Relaxed structures: Im-3m Li(110) on P6/mmm NbAu2(11-20)

8 cells of Li(110) on 3 of NbAu2(11-20), with [1-1-2] along [0001]; the film is strained by +0.4% and −3.6% in the plane and +1.1% along its normal. The learned potential PET-MAD placed the film on the substrate, for up to three pairs of terminations. DFT then relaxed up to 6 Å on each side of the interface, with the rest of the substrate held and the rest of the film rigid, and the same atoms of each slab alone.

The interface (Au30Li40Nb15), relaxed in r2SCAN+rVV10:
85
Lattice="-8.2005 0 0 -2.7335 -8.0547 0 0 0 34.56" pbc="T T F"
Au -9.563 -5.466 6.614
Au -6.829 -5.466 6.614
Au -4.096 -5.466 6.614
Au -6.835 -2.587 6.617
Au -4.101 -2.587 6.617
Au -1.368 -2.587 6.617
Nb -8.199 -8.051 6.946
Nb -5.465 -8.051 6.946
Nb -2.732 -8.051 6.946
Nb -8.204 -4.026 8.978
Nb -5.47 -4.026 8.978
Nb -2.737 -4.026 8.978
Au -9.567 -6.696 9.086
Au -6.834 -6.696 9.086
Au -4.1 -6.696 9.086
Au -6.836 -1.357 9.087
Au -4.102 -1.357 9.087
Au -1.369 -1.357 9.087
Au -9.567 -5.37 11.385
Au -6.834 -5.37 11.385
Au -4.1 -5.37 11.385
Au -6.834 -2.685 11.385
Au -4.1 -2.685 11.385
Au -1.367 -2.685 11.385
Nb -5.467 0 11.385
Nb -2.733 0 11.385
Nb 0 0 11.385
Au -9.573 -6.699 13.688
Au -6.836 -6.697 13.712
Au -4.104 -6.687 13.698
Nb -8.193 -4.049 13.742
Nb -2.716 -4.012 13.736
Au -6.825 -1.367 13.688
Au -4.087 -1.381 13.724
Au -1.354 -1.352 13.683
Nb -5.461 -4.029 13.797
Nb -5.541 -0.01 15.832
Nb -8.197 -0.01 15.907
Nb -2.665 -0.01 15.857
Au -9.525 -5.442 16.116
Au -4.043 -5.361 16.086
Au -6.844 -2.681 16.089
Au -1.368 -2.633 16.092
Au -6.782 -5.549 16.217
Au -4.111 -2.476 16.27
Li -5.436 -4.042 17.928
Li -2.692 -3.95 17.936
Li -8.173 -4.075 17.965
Li -4.409 -6.554 18.317
Li -6.472 -1.445 18.32
Li -1.317 -1.299 18.296
Li -7.123 -7.084 18.392
Li -9.889 -6.696 18.363
Li -3.548 -1.638 20.197
Li -3.29 -7.739 20.782
Li -8.715 -5.591 20.821
Li -3.31 -4.709 20.78
Li -6.109 -3.66 20.805
Li -8.847 -2.663 20.819
Li -5.968 -6.67 20.939
Li -6.082 -0.469 20.93
Li -7.389 -7.686 23.215
Li -10.123 -6.68 23.215
Li -4.656 -5.673 23.215
Li -7.389 -4.666 23.215
Li -1.922 -3.659 23.215
Li -4.656 -2.652 23.215
Li -7.389 -1.645 23.215
Li -1.922 -0.639 23.215
Li -3.281 -7.692 25.649
Li -6.015 -6.686 25.649
Li -8.748 -5.679 25.649
Li -3.281 -4.672 25.649
Li -6.015 -3.665 25.649
Li -8.748 -2.658 25.649
Li -3.281 -1.651 25.649
Li -6.015 -0.645 25.649
Li -7.387 -7.688 28.03
Li -10.12 -6.681 28.03
Li -4.654 -5.674 28.03
Li -7.387 -4.667 28.03
Li -1.92 -3.66 28.03
Li -4.654 -2.653 28.03
Li -7.387 -1.647 28.03
Li -1.92 -0.64 28.03

The strained slab of Im-3m Li(110) alone (Li40), relaxed in r2SCAN+rVV10:
40
Lattice="-8.2005 0 0 -2.7335 -8.0547 0 0 0 23.04" pbc="T T F"
Li -7.34 -7.693 6.707
Li -10.073 -6.686 6.707
Li -4.606 -5.679 6.707
Li -7.34 -4.672 6.707
Li -1.873 -3.665 6.707
Li -4.606 -2.659 6.707
Li -7.34 -1.652 6.707
Li -1.873 -0.645 6.707
Li -3.235 -7.696 9.087
Li -5.969 -6.689 9.087
Li -8.702 -5.682 9.087
Li -3.235 -4.675 9.087
Li -5.969 -3.668 9.087
Li -8.702 -2.662 9.087
Li -3.235 -1.655 9.087
Li -5.969 -0.648 9.087
Li -7.341 -7.693 11.517
Li -10.074 -6.686 11.517
Li -4.607 -5.679 11.517
Li -7.341 -4.673 11.517
Li -1.874 -3.666 11.517
Li -4.607 -2.659 11.517
Li -7.341 -1.652 11.517
Li -1.874 -0.645 11.517
Li -3.233 -7.699 13.952
Li -5.966 -6.692 13.952
Li -8.7 -5.685 13.952
Li -3.233 -4.679 13.952
Li -5.966 -3.672 13.952
Li -8.7 -2.665 13.952
Li -3.233 -1.658 13.952
Li -5.966 -0.651 13.952
Li -7.338 -7.694 16.333
Li -10.072 -6.687 16.333
Li -4.605 -5.681 16.333
Li -7.338 -4.674 16.333
Li -1.871 -3.667 16.333
Li -4.605 -2.66 16.333
Li -7.338 -1.653 16.333
Li -1.871 -0.646 16.333
